Relaxed structures from a DFT study of Zr on Ga's site at the prismatic stacking fault on (11-20) in GaN (P63mc)

They can include metastable forms and reference structures, such as a clean host or a free molecule. Learned potentials proposed many of the starting structures, and made any amorphous part.

A guest at one site (Ga119N120Zr, charge +1), relaxed in r2SCAN:
240
Lattice="10.3685 0 0 0 11.0286 0 -2.5921 0 24.0629" pbc="T T T"
Ga 0.001 0.918 0.728
N 3.234 0.917 0.724
Ga 5.186 0.918 0.729
N 8.418 0.918 0.73
N 0.641 4.597 0.731
Ga 2.594 4.597 0.728
N 5.826 4.597 0.732
Ga 7.778 4.597 0.731
Ga 0.002 6.433 0.729
N 3.234 6.433 0.729
Ga 5.186 6.433 0.73
N 8.418 6.433 0.731
N 0.641 10.11 0.73
Ga 2.594 10.11 0.727
N 5.826 10.11 0.731
Ga 7.778 10.11 0.73
N 0.641 1.838 2.318
Ga 2.593 1.839 2.307
N 5.826 1.839 2.319
Ga 7.778 1.839 2.316
Ga 0.001 3.675 2.317
N 3.233 3.675 2.318
Ga 5.186 3.675 2.317
N 8.417 3.676 2.322
N 0.641 7.352 2.322
Ga 2.593 7.352 2.316
N 5.825 7.352 2.322
Ga 7.778 7.352 2.319
Ga 0.001 9.188 2.317
N 3.233 9.188 2.317
Ga 5.186 9.188 2.316
N 8.417 9.189 2.321
Ga -0.001 0.915 3.9
N 3.233 0.914 3.894
Ga 5.185 0.915 3.898
N 8.416 0.917 3.908
N 0.64 4.593 3.911
Ga 2.592 4.596 3.901
N 5.824 4.593 3.911
Ga 7.777 4.596 3.907
Ga 0 6.43 3.907
N 3.232 6.431 3.909
Ga 5.185 6.43 3.906
N 8.416 6.433 3.913
N 0.64 10.106 3.912
Ga 2.592 10.107 3.899
N 5.824 10.106 3.911
Ga 7.777 10.109 3.905
N 0.638 1.834 5.497
Ga 2.589 1.84 5.466
N 5.825 1.834 5.493
Ga 7.776 1.84 5.49
Ga -0.002 3.672 5.495
N 3.231 3.675 5.497
Ga 5.185 3.671 5.494
N 8.414 3.677 5.504
N 0.638 7.346 5.506
Ga 2.59 7.349 5.493
N 5.823 7.346 5.505
Ga 7.776 7.352 5.498
Ga -0.002 9.182 5.494
N 3.231 9.185 5.495
Ga 5.184 9.182 5.492
N 8.414 9.19 5.504
N 3.229 0.914 7.048
Ga -0.008 0.901 7.067
Ga 5.18 0.903 7.062
N 8.414 0.921 7.087
N 0.637 4.583 7.095
Ga 2.587 4.604 7.072
N 5.821 4.585 7.092
Ga 7.771 4.605 7.082
Ga -0.007 6.417 7.083
N 3.229 6.435 7.091
Ga 5.18 6.417 7.081
N 8.412 6.439 7.096
N 0.635 10.095 7.096
Ga 2.584 10.112 7.063
N 5.819 10.097 7.093
Ga 7.77 10.117 7.079
N 5.839 1.838 8.646
Ga 2.586 1.859 8.602
N 0.641 1.826 8.668
Ga 7.776 1.863 8.664
Ga -0.004 3.658 8.684
N 3.236 3.674 8.666
Ga 5.183 3.659 8.681
N 8.423 3.682 8.678
N 0.644 7.341 8.683
Ga 2.587 7.344 8.682
N 5.828 7.339 8.679
Ga 7.773 7.36 8.688
Ga -0.01 9.16 8.677
N 3.238 9.173 8.659
Ga 5.185 9.158 8.674
N 8.417 9.19 8.677
N 3.284 0.954 10.122
Ga -0.044 0.919 10.202
Ga 5.232 0.916 10.185
N 8.395 0.973 10.24
N 5.835 4.527 10.248
Ga 2.589 4.574 10.226
Ga 7.779 4.575 10.241
Ga -0.003 6.439 10.241
Ga 5.189 6.437 10.239
N 3.243 6.473 10.25
N 8.425 6.486 10.249
N 5.828 10.045 10.241
N 0.641 10.058 10.247
Ga 2.581 10.052 10.187
Ga 7.773 10.084 10.233
N 0.65 4.526 10.25
Ga 7.753 0.939 12.096
N 0.587 0.987 12.095
Zr 2.632 1.011 12.077
N 5.774 0.984 12.093
N 3.238 4.487 12.091
N 8.43 4.536 12.094
Ga 0 4.581 12.101
Ga 5.189 4.572 12.096
Ga 2.589 6.434 12.094
Ga 7.774 6.445 12.097
N 0.651 6.487 12.094
N 5.828 6.485 12.093
N 3.235 10.023 12.076
Ga -0.039 10.066 12.089
Ga 5.209 10.075 12.089
N 8.398 10.056 12.092
N 8.389 1.835 13.666
Ga -0.046 1.873 13.689
Ga 5.23 1.886 13.71
N 0.641 3.683 13.672
Ga 2.587 3.716 13.715
N 5.839 3.705 13.673
Ga 7.777 3.678 13.658
N 3.231 7.34 13.656
N 8.415 7.348 13.659
Ga -0.01 7.365 13.65
Ga 5.179 7.363 13.651
N 0.634 9.201 13.653
Ga 2.575 9.153 13.669
N 5.815 9.196 13.662
Ga 7.764 9.168 13.659
N 3.29 1.905 13.809
N 0.632 6.452 15.247
N 5.819 6.454 15.249
N 3.219 10.108 15.244
N 8.409 10.1 15.244
N 0.63 0.931 15.251
Ga 2.582 0.916 15.33
N 5.827 0.922 15.271
Ga 7.772 0.904 15.274
Ga -0.01 4.619 15.269
N 3.231 4.624 15.281
Ga 5.184 4.623 15.27
N 8.413 4.595 15.252
Ga 2.581 6.446 15.272
Ga 7.77 6.43 15.259
Ga -0.012 10.12 15.259
Ga 5.174 10.121 15.261
N 8.415 1.84 16.843
N 0.638 3.685 16.841
N 5.821 3.684 16.842
Ga 7.774 3.679 16.849
Ga -0.006 7.362 16.848
N 3.229 7.365 16.846
Ga 5.183 7.363 16.849
N 8.411 7.355 16.838
N 0.635 9.2 16.836
N 5.819 9.2 16.838
Ga 7.772 9.19 16.848
Ga -0.004 1.849 16.858
N 3.23 1.846 16.882
Ga 5.184 1.848 16.864
Ga 2.591 3.685 16.866
Ga 2.587 9.195 16.856
N 0.637 0.923 18.436
N 5.825 0.924 18.441
Ga 7.776 0.921 18.443
N -1.954 4.599 18.432
Ga -0.002 4.603 18.441
N 3.232 4.605 18.443
Ga 5.184 4.603 18.443
N 0.638 6.44 18.43
Ga 2.591 6.44 18.442
N 5.822 6.44 18.431
Ga 7.775 6.436 18.437
N -1.955 10.112 18.43
Ga -0.003 10.115 18.438
N 3.23 10.116 18.436
Ga 5.184 10.116 18.441
Ga 2.589 0.922 18.466
N -1.952 1.842 20.024
Ga -0.001 1.844 20.031
N 3.234 1.846 20.039
Ga 5.186 1.844 20.035
N 0.64 3.68 20.023
Ga 2.593 3.682 20.035
N 5.825 3.68 20.024
Ga 7.777 3.68 20.028
N -1.953 7.356 20.022
Ga 0 7.357 20.027
N 3.232 7.358 20.025
Ga 5.185 7.357 20.028
N 0.64 9.194 20.02
Ga 2.592 9.193 20.031
N 5.824 9.194 20.022
Ga 7.776 9.192 20.027
N 0.641 0.92 21.613
Ga 2.593 0.921 21.625
N 5.826 0.92 21.616
Ga 7.778 0.92 21.617
N -1.951 4.599 21.614
Ga 0.001 4.599 21.616
N 3.234 4.601 21.618
Ga 5.186 4.6 21.618
N 0.641 6.436 21.612
Ga 2.593 6.436 21.618
N 5.825 6.436 21.613
Ga 7.778 6.435 21.615
N -1.951 10.112 21.612
Ga 0.001 10.112 21.615
N 3.233 10.113 21.615
Ga 5.186 10.113 21.617
N -1.951 1.841 23.203
Ga 0.001 1.841 23.202
N 3.234 1.842 23.208
Ga 5.186 1.841 23.206
N 0.642 3.677 23.202
Ga 2.594 3.678 23.207
N 5.826 3.677 23.204
Ga 7.778 3.677 23.204
N -1.951 7.354 23.203
Ga 0.002 7.354 23.203
N 3.234 7.355 23.205
Ga 5.186 7.355 23.205
N 0.642 9.191 23.201
Ga 2.594 9.191 23.205
N 5.826 9.191 23.203
Ga 7.778 9.191 23.203

A guest at one site (Ga119N120Zr, charge +1), relaxed in r2SCAN:
240
Lattice="10.3685 0 0 0 11.0286 0 -2.5921 0 24.0629" pbc="T T T"
Ga 0.001 0.92 0.733
N 3.233 0.92 0.731
Ga 5.186 0.92 0.734
N 8.418 0.92 0.733
N 0.641 4.598 0.732
Ga 2.593 4.598 0.732
N 5.826 4.599 0.735
Ga 7.778 4.598 0.735
Ga 0.001 6.435 0.732
N 3.233 6.435 0.73
Ga 5.186 6.435 0.734
N 8.418 6.435 0.732
N 0.641 10.112 0.731
Ga 2.593 10.113 0.731
N 5.826 10.113 0.732
Ga 7.778 10.112 0.733
N 0.641 1.841 2.322
Ga 2.593 1.841 2.32
N 5.825 1.841 2.323
Ga 7.778 1.841 2.322
Ga 0.001 3.677 2.32
N 3.233 3.678 2.319
Ga 5.186 3.677 2.322
N 8.418 3.678 2.323
N 0.641 7.355 2.321
Ga 2.593 7.356 2.318
N 5.825 7.356 2.322
Ga 7.778 7.356 2.321
Ga 0.001 9.192 2.32
N 3.233 9.193 2.32
Ga 5.186 9.192 2.32
N 8.417 9.193 2.322
Ga 0 0.92 3.909
N 3.232 0.922 3.912
Ga 5.185 0.919 3.909
N 8.417 0.922 3.913
N 0.64 4.598 3.911
Ga 2.592 4.6 3.903
N 5.825 4.598 3.911
Ga 7.777 4.6 3.908
Ga 0 6.435 3.907
N 3.232 6.437 3.909
Ga 5.185 6.434 3.908
N 8.416 6.437 3.912
N 0.64 10.112 3.911
Ga 2.592 10.114 3.905
N 5.825 10.112 3.911
Ga 7.777 10.114 3.909
N 0.639 1.839 5.505
Ga 2.592 1.845 5.496
N 5.824 1.838 5.504
Ga 7.776 1.844 5.499
Ga -0.001 3.675 5.495
N 3.232 3.68 5.495
Ga 5.185 3.675 5.494
N 8.416 3.681 5.502
N 0.639 7.353 5.502
Ga 2.592 7.36 5.491
N 5.823 7.353 5.502
Ga 7.776 7.359 5.497
Ga -0.001 9.191 5.497
N 3.231 9.196 5.499
Ga 5.184 9.191 5.496
N 8.416 9.196 5.504
Ga -0.005 0.912 7.084
N 3.23 0.934 7.094
Ga 5.18 0.911 7.082
N 8.414 0.931 7.096
N 0.637 4.59 7.092
Ga 2.586 4.608 7.065
N 5.822 4.589 7.09
Ga 7.772 4.608 7.079
Ga -0.007 6.423 7.077
N 3.229 6.441 7.086
Ga 5.18 6.422 7.078
N 8.412 6.442 7.093
N 0.637 10.108 7.092
Ga 2.587 10.131 7.071
N 5.823 10.107 7.09
Ga 7.772 10.126 7.08
N 0.647 1.835 8.681
N 5.83 1.834 8.679
Ga 2.59 1.855 8.688
Ga 7.775 1.856 8.687
Ga -0.004 3.657 8.678
N 3.239 3.683 8.659
Ga 5.184 3.657 8.674
N 8.423 3.682 8.673
N 0.644 7.355 8.667
Ga 2.585 7.388 8.656
N 5.831 7.352 8.668
Ga 7.774 7.375 8.678
Ga -0.005 9.179 8.677
N 3.243 9.2 8.654
Ga 5.186 9.176 8.674
N 8.422 9.197 8.671
Ga 0.004 0.929 10.233
Ga 5.188 0.923 10.229
N 3.246 0.959 10.241
N 8.432 0.973 10.244
N 0.649 4.551 10.236
Ga 2.587 4.629 10.167
N 5.84 4.554 10.222
Ga 7.778 4.594 10.216
Ga -0.002 6.464 10.223
N 3.238 6.525 10.227
Ga 5.186 6.463 10.224
N 8.428 6.499 10.243
N 0.653 10.049 10.243
N 5.839 10.046 10.238
Ga 2.595 10.073 10.213
Ga 7.781 10.09 10.231
N 3.278 4.542 11.999
Ga 2.593 0.857 12.074
Ga 7.78 0.921 12.083
N 0.655 0.971 12.095
N 5.842 0.958 12.082
N 8.392 4.54 12.086
Ga -0.047 4.596 12.062
Ga 5.24 4.587 12.062
N 0.646 6.489 12.089
Ga 2.583 6.506 12.054
N 5.83 6.495 12.085
Ga 7.774 6.463 12.086
N 3.245 10.001 12.07
N 8.429 10.045 12.088
Ga -0.001 10.079 12.086
Ga 5.191 10.074 12.081
Ga -0.046 1.817 13.646
Ga 7.759 3.656 13.649
Ga -0.008 7.371 13.648
Ga 5.181 7.368 13.646
Ga 2.588 9.162 13.647
Ga 7.772 9.173 13.645
N 3.275 1.704 13.66
Ga 5.231 1.805 13.651
N 8.392 1.825 13.661
Zr 2.616 3.647 13.662
N 0.554 3.682 13.656
N 5.781 3.675 13.667
N 3.231 7.328 13.658
N 8.419 7.345 13.658
N 0.645 9.193 13.659
N 5.825 9.191 13.659
N 0.631 0.925 15.245
N 8.379 4.588 15.25
N 0.629 6.441 15.248
N 5.822 6.458 15.249
N 8.411 10.095 15.244
Ga 2.578 0.851 15.289
N 5.823 0.914 15.261
Ga 7.771 0.896 15.266
Ga -0.052 4.623 15.283
N 3.263 4.645 15.349
Ga 5.224 4.628 15.294
Ga 7.769 6.438 15.254
Ga 2.578 6.472 15.286
Ga -0.011 10.109 15.253
N 3.228 10.069 15.253
Ga 5.181 10.105 15.256
Ga -0.005 1.837 16.848
N 3.223 1.836 16.835
N 8.414 1.833 16.838
N 0.632 3.681 16.837
N 8.412 7.349 16.839
N 0.635 9.195 16.839
N 5.822 9.194 16.843
Ga 7.775 9.188 16.847
Ga 5.182 1.836 16.851
Ga 2.584 3.674 16.909
N 5.823 3.673 16.855
Ga 7.773 3.667 16.859
Ga -0.007 7.36 16.853
N 3.23 7.362 16.861
Ga 5.184 7.362 16.855
Ga 2.586 9.189 16.864
N 0.638 0.922 18.431
Ga 2.589 0.918 18.45
N 5.821 0.922 18.435
Ga 7.774 0.917 18.441
N -1.955 4.594 18.435
Ga -0.005 4.6 18.448
N 0.637 6.435 18.432
N 5.821 6.434 18.434
Ga 7.774 6.433 18.44
N -1.955 10.109 18.431
Ga -0.004 10.113 18.44
N 3.231 10.115 18.438
Ga 5.184 10.113 18.441
N 3.231 4.598 18.464
Ga 5.185 4.598 18.454
Ga 2.589 6.435 18.453
N -1.954 1.839 20.023
Ga -0.002 1.839 20.031
N 3.231 1.841 20.027
Ga 5.185 1.84 20.033
N 0.638 3.676 20.026
N 5.825 3.676 20.03
Ga 7.776 3.676 20.034
N -1.954 7.353 20.022
Ga -0.001 7.356 20.031
N 3.232 7.357 20.029
Ga 5.185 7.356 20.032
N 0.639 9.192 20.022
Ga 2.591 9.193 20.034
N 5.823 9.192 20.023
Ga 7.776 9.191 20.029
Ga 2.589 3.675 20.053
N 0.64 0.92 21.614
Ga 2.592 0.919 21.623
N 5.824 0.92 21.616
Ga 7.777 0.919 21.619
N -1.952 4.598 21.615
Ga -0.001 4.598 21.622
N 3.233 4.6 21.625
Ga 5.186 4.598 21.625
N 0.64 6.435 21.613
Ga 2.592 6.436 21.624
N 5.824 6.435 21.615
Ga 7.777 6.435 21.619
N -1.952 10.111 21.613
Ga 0 10.112 21.618
N 3.233 10.112 21.616
Ga 5.185 10.112 21.62
N -1.951 1.84 23.204
Ga 0.001 1.84 23.207
N 3.233 1.841 23.206
Ga 5.186 1.84 23.209
N 0.641 3.677 23.205
Ga 2.593 3.677 23.215
N 5.826 3.677 23.207
Ga 7.778 3.677 23.209
N -1.951 7.355 23.204
Ga 0.001 7.355 23.207
N 3.233 7.356 23.207
Ga 5.186 7.355 23.209
N 0.641 9.192 23.203
Ga 2.593 9.192 23.209
N 5.825 9.192 23.205
Ga 7.778 9.192 23.207

A guest at one site (Ga119N120Zr, charge +1), relaxed in r2SCAN:
240
Lattice="10.3685 0 0 0 11.0286 0 -2.5921 0 24.0629" pbc="T T T"
Ga 0.001 0.919 0.737
N 3.232 0.919 0.733
Ga 5.185 0.919 0.743
N 8.417 0.919 0.735
N 0.64 4.597 0.733
Ga 2.593 4.597 0.736
N 5.825 4.598 0.736
Ga 7.778 4.597 0.738
Ga 0.001 6.433 0.736
N 3.233 6.434 0.732
Ga 5.185 6.434 0.738
N 8.417 6.434 0.733
N 0.64 10.111 0.732
Ga 2.593 10.111 0.735
N 5.825 10.111 0.734
Ga 7.778 10.111 0.737
N 0.641 1.839 2.324
Ga 2.593 1.84 2.324
N 5.826 1.84 2.327
Ga 7.778 1.84 2.326
Ga 0.002 3.676 2.324
N 3.233 3.676 2.322
Ga 5.186 3.676 2.326
N 8.418 3.677 2.324
N 0.641 7.353 2.323
Ga 2.594 7.354 2.323
N 5.826 7.354 2.324
Ga 7.778 7.354 2.325
Ga 0.002 9.19 2.324
N 3.234 9.19 2.322
Ga 5.186 9.19 2.325
N 8.418 9.191 2.324
Ga 0.002 0.917 3.912
N 3.234 0.919 3.911
Ga 5.186 0.917 3.913
N 8.418 0.92 3.914
N 0.641 4.595 3.914
Ga 2.594 4.598 3.911
N 5.826 4.595 3.915
Ga 7.778 4.598 3.913
Ga 0.002 6.432 3.912
N 3.234 6.434 3.911
Ga 5.186 6.432 3.912
N 8.418 6.434 3.914
N 0.641 10.109 3.914
Ga 2.594 10.111 3.911
N 5.826 10.109 3.914
Ga 7.778 10.111 3.913
N 0.641 1.836 5.504
Ga 2.593 1.842 5.496
N 5.826 1.836 5.505
Ga 7.778 1.842 5.501
Ga 0.001 3.673 5.501
N 3.233 3.678 5.503
Ga 5.186 3.673 5.501
N 8.417 3.679 5.506
N 0.641 7.35 5.505
Ga 2.594 7.356 5.498
N 5.825 7.35 5.505
Ga 7.778 7.356 5.501
Ga 0.001 9.187 5.501
N 3.233 9.192 5.503
Ga 5.186 9.187 5.501
N 8.417 9.193 5.506
Ga -0.003 0.907 7.082
N 3.232 0.926 7.087
Ga 5.182 0.907 7.081
N 8.416 0.926 7.095
N 0.64 4.587 7.095
Ga 2.59 4.607 7.081
N 5.824 4.587 7.095
Ga 7.774 4.607 7.085
Ga -0.003 6.421 7.083
N 3.232 6.439 7.09
Ga 5.182 6.42 7.083
N 8.416 6.44 7.094
N 0.639 10.103 7.095
Ga 2.589 10.122 7.08
N 5.824 10.102 7.094
Ga 7.774 10.122 7.085
N 0.648 1.834 8.675
N 5.834 1.834 8.672
Ga 2.591 1.858 8.669
Ga 7.777 1.857 8.682
Ga 0 3.658 8.685
N 3.241 3.679 8.672
Ga 5.185 3.657 8.684
N 8.425 3.68 8.677
N 0.648 7.349 8.673
N 5.835 7.347 8.672
Ga 2.591 7.37 8.674
Ga 7.778 7.37 8.683
Ga -0.001 9.171 8.683
N 3.242 9.191 8.668
Ga 5.186 9.168 8.68
N 8.425 9.194 8.675
Ga -0.001 0.928 10.223
Ga 5.196 0.925 10.219
N 3.252 0.961 10.213
N 8.43 0.971 10.239
N 0.656 4.541 10.242
N 5.839 4.54 10.241
Ga 2.596 4.588 10.219
Ga 7.781 4.582 10.231
Ga 0.003 6.451 10.229
N 3.249 6.496 10.232
Ga 5.191 6.451 10.227
N 8.431 6.491 10.242
N 5.838 10.046 10.242
N 0.656 10.051 10.244
Ga 2.597 10.081 10.222
Ga 7.781 10.088 10.231
Ga 2.585 0.948 12.02
Ga 7.781 0.928 12.077
N 0.647 0.979 12.087
N 5.844 0.967 12.075
N 8.431 4.54 12.088
Ga 0 4.589 12.081
N 3.249 4.56 12.073
Ga 5.191 4.592 12.081
N 0.653 6.495 12.086
Ga 2.593 6.452 12.068
N 5.84 6.494 12.083
Ga 7.781 6.451 12.084
Ga 0.002 10.09 12.083
N 3.238 10.062 12.091
Ga 5.185 10.091 12.082
N 8.432 10.052 12.088
N 3.265 1.889 13.548
Ga -0.045 1.875 13.61
Ga 5.223 1.881 13.6
Ga 2.578 3.714 13.612
Ga 7.772 3.675 13.641
N 3.237 7.322 13.648
Ga -0.008 7.362 13.64
Ga 5.183 7.36 13.637
Ga 2.58 9.122 13.605
N 5.829 9.187 13.646
Ga 7.771 9.164 13.629
N 8.391 1.835 13.657
N 0.638 3.684 13.656
N 5.83 3.699 13.656
N 8.419 7.344 13.658
N 0.64 9.196 13.66
N 0.566 0.929 15.244
Zr 2.63 0.912 15.244
N 5.758 0.93 15.242
Ga 7.748 0.909 15.247
Ga -0.013 4.611 15.248
N 3.219 4.577 15.245
Ga 5.175 4.61 15.249
N 8.408 4.589 15.244
N 0.633 6.442 15.243
Ga 2.581 6.42 15.247
N 5.813 6.443 15.243
Ga 7.766 6.425 15.247
N 3.254 9.988 15.244
Ga -0.05 10.088 15.247
Ga 5.221 10.075 15.247
N 8.378 10.099 15.243
N 8.379 1.836 16.838
N 0.627 3.681 16.838
N 5.819 3.696 16.839
Ga 7.77 3.69 16.842
Ga -0.011 7.345 16.841
N 3.226 7.322 16.846
Ga 5.181 7.344 16.845
N 8.408 7.346 16.835
N 0.628 9.193 16.834
N 5.819 9.185 16.848
Ga -0.047 1.858 16.869
N 3.253 1.889 16.936
Ga 5.223 1.864 16.88
Ga 2.578 3.728 16.874
Ga 2.578 9.135 16.873
Ga 7.77 9.179 16.851
N 0.628 0.923 18.431
N 5.82 0.916 18.446
Ga 7.771 0.913 18.449
N -1.959 4.595 18.433
Ga -0.01 4.602 18.445
Ga 5.182 4.604 18.447
N 0.632 6.437 18.432
N 5.82 6.437 18.435
Ga 7.772 6.434 18.439
N -1.959 10.107 18.431
Ga -0.009 10.108 18.44
N 3.22 10.109 18.428
Ga 5.178 10.108 18.441
Ga 2.578 0.916 18.502
N 3.228 4.607 18.455
Ga 2.583 6.435 18.456
N -1.958 1.839 20.025
Ga -0.008 1.842 20.04
Ga 5.182 1.841 20.044
N 0.635 3.677 20.024
Ga 2.587 3.679 20.045
N 5.819 3.676 20.025
Ga 7.772 3.677 20.032
N -1.958 7.354 20.023
Ga -0.006 7.355 20.031
N 3.229 7.358 20.029
Ga 5.182 7.355 20.033
N 0.636 9.193 20.022
Ga 2.587 9.19 20.041
N 5.818 9.193 20.024
Ga 7.772 9.19 20.032
N 3.229 1.841 20.054
N 0.636 0.919 21.617
Ga 2.588 0.918 21.643
N 5.823 0.919 21.621
Ga 7.775 0.919 21.625
N -1.955 4.596 21.614
Ga -0.003 4.598 21.623
N 3.23 4.599 21.621
Ga 5.183 4.598 21.624
N 0.637 6.435 21.613
Ga 2.59 6.435 21.626
N 5.822 6.435 21.615
Ga 7.774 6.434 21.62
N -1.956 10.11 21.614
Ga -0.004 10.11 21.622
N 3.23 10.112 21.618
Ga 5.183 10.111 21.624
N -1.953 1.84 23.206
Ga -0.002 1.841 23.213
N 3.232 1.842 23.216
Ga 5.185 1.84 23.216
N 0.639 3.677 23.205
Ga 2.591 3.678 23.216
N 5.824 3.677 23.206
Ga 7.776 3.677 23.211
N -1.953 7.353 23.204
Ga -0.001 7.354 23.21
N 3.232 7.354 23.208
Ga 5.184 7.354 23.211
N 0.639 9.191 23.204
Ga 2.591 9.19 23.214
N 5.823 9.191 23.206
Ga 7.776 9.19 23.21

A guest at one site (Ga119N120Zr, charge +1), relaxed in r2SCAN:
240
Lattice="10.3685 0 0 0 11.0286 0 -2.5921 0 24.0629" pbc="T T T"
Ga 0 0.919 0.74
N 3.231 0.92 0.734
Ga 5.184 0.919 0.743
N 8.416 0.919 0.736
N 0.639 4.597 0.736
Ga 2.591 4.598 0.742
N 5.825 4.599 0.745
Ga 7.777 4.598 0.745
Ga 0 6.435 0.74
N 3.231 6.434 0.734
Ga 5.184 6.436 0.745
N 8.416 6.435 0.736
N 0.639 10.111 0.734
Ga 2.591 10.111 0.739
N 5.824 10.112 0.737
Ga 7.777 10.111 0.741
N 0.64 1.84 2.325
Ga 2.593 1.84 2.328
N 5.825 1.84 2.327
Ga 7.777 1.84 2.329
Ga 0.001 3.676 2.329
N 3.232 3.677 2.325
Ga 5.185 3.677 2.335
N 8.417 3.677 2.328
N 0.64 7.354 2.325
Ga 2.593 7.355 2.328
N 5.825 7.356 2.328
Ga 7.778 7.355 2.33
Ga 0.001 9.191 2.328
N 3.233 9.192 2.325
Ga 5.185 9.192 2.33
N 8.417 9.192 2.326
Ga 0.001 0.919 3.916
N 3.233 0.921 3.915
Ga 5.186 0.919 3.918
N 8.417 0.921 3.916
N 0.641 4.597 3.915
Ga 2.593 4.599 3.915
N 5.826 4.597 3.918
Ga 7.778 4.599 3.918
Ga 0.001 6.434 3.916
N 3.233 6.436 3.914
Ga 5.186 6.434 3.918
N 8.417 6.436 3.916
N 0.641 10.111 3.915
Ga 2.593 10.113 3.915
N 5.825 10.111 3.917
Ga 7.778 10.113 3.917
N 0.641 1.838 5.507
Ga 2.594 1.843 5.504
N 5.825 1.838 5.507
Ga 7.778 1.843 5.506
Ga 0.001 3.675 5.504
N 3.233 3.68 5.504
Ga 5.186 3.675 5.506
N 8.418 3.68 5.507
N 0.641 7.352 5.506
Ga 2.594 7.359 5.503
N 5.825 7.353 5.508
Ga 7.778 7.358 5.506
Ga 0.001 9.189 5.505
N 3.233 9.195 5.506
Ga 5.186 9.189 5.506
N 8.417 9.195 5.507
Ga -0.002 0.909 7.088
N 3.232 0.928 7.095
Ga 5.183 0.909 7.088
N 8.417 0.928 7.097
N 0.64 4.59 7.095
Ga 2.59 4.61 7.082
N 5.825 4.591 7.095
Ga 7.775 4.61 7.088
Ga -0.002 6.424 7.087
N 3.232 6.444 7.094
Ga 5.183 6.424 7.088
N 8.417 6.443 7.097
N 0.64 10.104 7.096
Ga 2.59 10.124 7.086
N 5.825 10.104 7.097
Ga 7.775 10.124 7.089
N 0.65 1.836 8.677
N 5.835 1.836 8.676
Ga 2.593 1.859 8.684
Ga 7.778 1.858 8.688
Ga 0 3.658 8.683
N 3.243 3.681 8.666
Ga 5.187 3.658 8.683
N 8.427 3.681 8.675
N 0.65 7.352 8.676
Ga 2.593 7.377 8.682
N 5.835 7.352 8.676
Ga 7.778 7.374 8.687
Ga 0.001 9.175 8.687
N 3.243 9.198 8.674
Ga 5.186 9.175 8.687
N 8.427 9.197 8.677
Ga 0.006 0.936 10.233
Ga 5.192 0.936 10.232
N 3.25 0.98 10.241
N 8.434 0.978 10.244
N 0.656 4.542 10.238
N 5.844 4.541 10.236
Ga 2.597 4.586 10.212
Ga 7.784 4.583 10.229
Ga 0.006 6.451 10.231
N 3.25 6.493 10.235
Ga 5.192 6.45 10.23
N 8.433 6.492 10.244
N 0.658 10.056 10.244
Ga 2.599 10.099 10.228
N 5.842 10.056 10.243
Ga 7.783 10.097 10.233
Ga 2.597 0.933 12.078
Ga 7.781 0.933 12.085
N 0.657 0.978 12.089
N 5.839 0.977 12.088
N 3.251 4.534 12.057
N 8.432 4.539 12.086
Ga 0.002 4.581 12.076
Ga 5.192 4.577 12.072
Ga 2.597 6.447 12.071
Ga 7.781 6.448 12.085
N 0.656 6.487 12.088
N 5.839 6.484 12.087
Ga 0.003 10.097 12.084
N 3.25 10.06 12.083
Ga 5.192 10.097 12.083
N 8.432 10.055 12.089
Ga -0.007 1.852 13.634
Ga 5.181 1.851 13.634
Ga 2.579 3.65 13.572
N 5.831 3.674 13.642
Ga 7.773 3.651 13.624
Ga -0.007 7.375 13.627
N 3.24 7.356 13.632
Ga 5.184 7.376 13.626
Ga 2.586 9.171 13.616
Ga 7.775 9.172 13.634
N 3.232 1.83 13.662
N 8.422 1.83 13.657
N 0.639 3.682 13.657
N 8.421 7.347 13.654
N 0.644 9.196 13.653
N 5.832 9.196 13.651
N 3.255 4.639 15.142
Ga 2.576 0.85 15.21
N 0.629 0.924 15.243
N 5.82 0.915 15.229
Ga 7.769 0.897 15.231
Ga -0.05 4.623 15.214
Ga 5.222 4.628 15.202
N 8.379 4.587 15.239
N 0.628 6.442 15.239
Ga 7.768 6.437 15.241
Ga 2.576 6.474 15.209
N 5.82 6.458 15.238
Ga -0.012 10.109 15.24
N 3.227 10.069 15.23
Ga 5.179 10.106 15.237
N 8.409 10.095 15.241
N 3.256 1.715 16.833
Ga -0.047 1.805 16.835
Ga 5.225 1.792 16.836
N 8.38 1.83 16.834
N 0.564 3.679 16.833
Zr 2.631 3.67 16.836
N 5.76 3.679 16.834
Ga 7.753 3.673 16.835
N 3.22 7.337 16.833
N 8.41 7.349 16.833
Ga -0.009 7.357 16.835
Ga 5.179 7.357 16.835
N 0.634 9.192 16.834
Ga 2.585 9.183 16.835
N 5.814 9.193 16.834
Ga 7.77 9.189 16.835
N 0.629 0.918 18.428
N 5.82 0.91 18.442
Ga 7.771 0.908 18.444
N 8.38 4.594 18.431
N 0.628 6.435 18.431
Ga 7.771 6.447 18.434
N 5.82 6.451 18.432
N -1.959 10.103 18.429
Ga -0.01 10.099 18.434
N 3.227 10.078 18.44
Ga 5.182 10.097 18.438
Ga 2.579 0.862 18.466
Ga -0.047 4.612 18.461
N 3.256 4.648 18.529
Ga 5.225 4.618 18.472
Ga 2.579 6.485 18.465
N -1.957 1.836 20.023
Ga -0.008 1.834 20.032
N 3.221 1.838 20.02
Ga 5.18 1.834 20.033
N 0.63 3.678 20.023
N 5.821 3.671 20.038
Ga 7.772 3.67 20.041
N -1.958 7.352 20.024
Ga -0.009 7.357 20.037
N 3.229 7.364 20.045
Ga 5.183 7.359 20.039
N 0.633 9.192 20.025
Ga 2.584 9.191 20.049
N 5.821 9.192 20.028
Ga 7.773 9.191 20.031
Ga 2.58 3.674 20.093
N 0.637 0.921 21.615
Ga 2.588 0.919 21.633
N 5.819 0.921 21.617
Ga 7.773 0.918 21.624
N -1.956 4.596 21.618
Ga -0.007 4.599 21.632
N 3.23 4.598 21.646
Ga 5.183 4.597 21.636
N 0.636 6.433 21.616
Ga 2.588 6.436 21.636
N 5.82 6.433 21.618
Ga 7.773 6.434 21.623
N -1.957 10.111 21.615
Ga -0.005 10.111 21.624
N 3.229 10.115 21.622
Ga 5.183 10.112 21.625
N -1.955 1.839 23.206
Ga -0.003 1.839 23.214
N 3.23 1.841 23.211
Ga 5.184 1.839 23.216
N 0.637 3.676 23.209
Ga 2.588 3.675 23.236
N 5.823 3.676 23.213
Ga 7.775 3.676 23.217
N -1.955 7.354 23.206
Ga -0.002 7.355 23.215
N 3.231 7.356 23.213
Ga 5.183 7.355 23.216
N 0.638 9.192 23.206
Ga 2.59 9.193 23.218
N 5.822 9.192 23.208
Ga 7.775 9.191 23.213
